Relaxed crystal structures

CaSnGeO5 (P-1), relaxed in r2SCAN:
{"group": "P-1", "cell": {"a": 5.748, "b": 7.26, "c": 6.728, "alpha": 113.09, "beta": 127.66, "gamma": 74.85}, "sites": [["Ca", "2i", 0.3332, 0.2806, 0.6546], ["Sn", "1a", 0, 0, 0], ["Sn", "1c", 0, 0.5, 0], ["Ge", "2i", 0.3626, 0.7553, 0.6859], ["O", "2i", 0.0909, 0.9079, 0.7202], ["O", "2i", 0.1497, 0.5602, 0.3945], ["O", "2i", 0.1711, 0.7474, 0.092], ["O", "2i", 0.4063, 0.3697, 0.0729], ["O", "2i", 0.4263, 0.1089, 0.3138]]}

Ca15Ti16O48 (Pm), no spin, relaxed in r2SCAN:
{"group": "Pm", "cell": {"a": 10.899, "b": 7.629, "c": 10.733, "beta": 90.12}, "sites": [["Ca", "1a", 0.52, 0, 0.496], ["Ca", "1a", 0.0259, 0, 0.9931], ["Ca", "1a", 0.527, 0, 0.9951], ["Ca", "1a", 0.2759, 0, 0.2535], ["Ca", "1a", 0.778, 0, 0.2537], ["Ca", "1a", 0.2758, 0, 0.7525], ["Ca", "1a", 0.7771, 0, 0.7519], ["Ca", "1b", 0.2371, 0.5, 0.2469], ["Ca", "1b", 0.74, 0.5, 0.2466], ["Ca", "1b", 0.2367, 0.5, 0.7442], ["Ca", "1b", 0.7357, 0.5, 0.7439], ["Ca", "1b", 0.486, 0.5, 0.0048], ["Ca", "1b", 0.9861, 0.5, 0.0048], ["Ca", "1b", 0.4823, 0.5, 0.5035], ["Ca", "1b", 0.9839, 0.5, 0.5024], ["Ti", "2c", 0.007, 0.2465, 0.2549], ["Ti", "2c", 0.5054, 0.2502, 0.2512], ["Ti", "2c", 0.0062, 0.2486, 0.7463], ["Ti", "2c", 0.5039, 0.2502, 0.7501], ["Ti", "2c", 0.254, 0.2513, -0.0002], ["Ti", "2c", 0.756, 0.2505, -0.0009], ["Ti", "2c", 0.2478, 0.2459, 0.4994], ["Ti", "2c", 0.7545, 0.2471, 0.4997], ["O", "1a", 0.2491, 0, 0.0361], ["O", "1a", 0.7501, 0, 0.0358], ["O", "1a", 0.2613, 0, 0.533], ["O", "1a", 0.7435, 0, 0.5359], ["O", "1a", 0.4963, 0, 0.2111], ["O", "1a", 0.9986, 0, 0.2112], ["O", "1a", 0.4986, 0, 0.712], ["O", "1a", 0.9987, 0, 0.7246], ["O", "1b", 0.0178, 0.5, 0.284], ["O", "1b", 0.5203, 0.5, 0.2855], ["O", "1b", 0.0158, 0.5, 0.7867], ["O", "1b", 0.5171, 0.5, 0.7872], ["O", "1b", 0.2664, 0.5, 0.4643], ["O", "1b", 0.7614, 0.5, 0.4648], ["O", "1b", 0.2676, 0.5, 0.9604], ["O", "1b", 0.7652, 0.5, 0.9604], ["O", "2c", 0.1575, 0.2215, 0.3482], ["O", "2c", 0.6516, 0.2081, 0.3535], ["O", "2c", 0.1537, 0.2124, 0.8531], ["O", "2c", 0.6531, 0.21, 0.853], ["O", "2c", 0.4028, 0.2161, 0.392], ["O", "2c", 0.8962, 0.2262, 0.3876], ["O", "2c", 0.4032, 0.2102, 0.8935], ["O", "2c", 0.9024, 0.2144, 0.8932], ["O", "2c", 0.3641, 0.2916, 0.1427], ["O", "2c", 0.8647, 0.2898, 0.1412], ["O", "2c", 0.3638, 0.2886, 0.6439], ["O", "2c", 0.8631, 0.2891, 0.6431], ["O", "2c", 0.1133, 0.2878, 0.1018], ["O", "2c", 0.6141, 0.2881, 0.1029], ["O", "2c", 0.1162, 0.2965, 0.6066], ["O", "2c", 0.6128, 0.2897, 0.6034]]}

InGaSnO5 (Pnma), relaxed in r2SCAN:
{"group": "Pnma", "cell": {"a": 10.297, "b": 3.876, "c": 10.434}, "sites": [["In", "4c", 0.0578, 0.25, 0.8809], ["Ga", "4c", 0.424, 0.25, 0.8823], ["Sn", "4c", 0.2384, 0.25, 0.5618], ["O", "4c", 0.2605, 0.25, 0.992], ["O", "4c", 0.5946, 0.25, 0.8119], ["O", "4c", 0.8677, 0.25, 0.7931], ["O", "4c", 0.5821, 0.25, 0.0679], ["O", "4c", 0.9136, 0.25, 0.0487]]}
